Relaxed point defects in AgLiGa2O4 (P-3m1)

Each is one defect in a periodic cell, named by the atoms that it adds and removes. Nearby atoms may have rearranged, and its site needn't be the most stable one. Unless it was free, the lattice is the bulk crystal's, which may come from another functional.

Mg in place of one Ga atom (Ag12Ga23Li12MgO48, charge +1), loosely relaxed in r2SCAN:
96
Lattice="8.8388 5.1031 0 0 10.2062 0 0 0 11.0165" pbc="T T T"
Ag 4.428 7.639 0.014
Ag 7.36 7.659 0.023
Ag 2.995 10.179 0.01
Ag 5.91 10.209 0.014
O 0.517 0.474 1.879
O 1.323 1.87 1.879
O 4.365 2.528 2.095
O 0.039 5.117 2.102
O 2.875 5.084 2.101
O 5.901 5.063 2.102
O 4.432 7.622 2.111
O 1.467 7.715 2.095
O 7.332 7.676 2.118
O 3.073 10.134 2.124
O 5.928 10.214 2.111
O 7.347 12.831 2.101
Ga 4.358 4.236 3.085
Ga 2.955 6.833 3.107
Ga 5.906 6.787 3.099
Ga 4.482 9.321 3.142
Ga 7.387 9.355 3.099
Ga 5.873 11.887 3.108
Ga 8.823 11.971 3.085
Ga 1.573 9.387 3.162
Ga 2.969 11.806 3.162
Ga 7.211 4.21 3.272
Ga 1.434 4.409 3.272
Mg 8.759 6.851 3.334
O 2.829 3.348 4.076
O 8.828 13.738 4.076
O 5.789 3.352 4.219
O 0.029 3.512 4.216
O 4.384 5.913 4.169
O 7.286 5.875 4.216
O 1.465 6.069 4.219
O 2.983 8.484 4.222
O 5.914 8.494 4.216
O 4.456 11.038 4.222
O 7.384 11.109 4.169
O 1.544 11.017 4.261
Li 1.49 2.54 5.525
Li 5.847 5.134 5.541
Li 1.538 7.65 5.544
Li 4.417 7.679 5.539
Li 0.02 10.199 5.525
Li 2.949 10.206 5.534
Li 5.872 10.198 5.539
Li 8.79 10.232 5.54
Li 4.457 12.706 5.544
Li 2.982 5.191 5.579
Li 7.282 7.705 5.567
Li 7.308 12.684 5.579
O 2.958 1.707 6.81
O 1.476 4.278 6.805
O 4.411 4.269 6.819
O 2.946 6.811 6.835
O 5.88 6.816 6.831
O 8.825 6.814 6.79
O 1.475 9.345 6.81
O 4.421 9.357 6.848
O 7.35 9.363 6.831
O 5.888 11.906 6.835
O 8.822 11.91 6.819
O 7.346 14.446 6.805
Ga 1.47 0.854 7.866
Ga 2.946 3.416 7.88
Ga 5.886 3.413 7.91
Ga 1.462 5.957 7.909
Ga 4.414 5.965 7.929
Ga 7.355 5.962 7.88
Ga 2.939 8.515 7.922
Ga 5.885 8.511 7.937
Ga 8.828 8.513 7.88
Ga 4.409 11.061 7.922
Ga 7.354 11.058 7.929
Ga 8.828 13.604 7.88
O 1.468 2.567 8.847
O 8.824 5.102 8.847
O 4.411 2.565 8.912
O 2.938 5.106 8.92
O 5.891 5.111 8.915
O 1.459 7.658 8.911
O 4.409 7.66 8.936
O 7.369 7.654 8.922
O 2.926 10.219 8.919
O 5.884 10.214 8.935
O 8.833 10.206 8.914
O 7.36 12.766 8.92
Ag 0.012 0.011 10.91
Ag 1.472 2.538 10.91
Ag 4.406 2.545 11.007
Ag 0.012 5.099 11.012
Ag 2.925 5.095 11.013
Ag 5.903 5.097 11.012
Ag 1.473 7.671 11.006
Ag 7.363 12.782 11.013
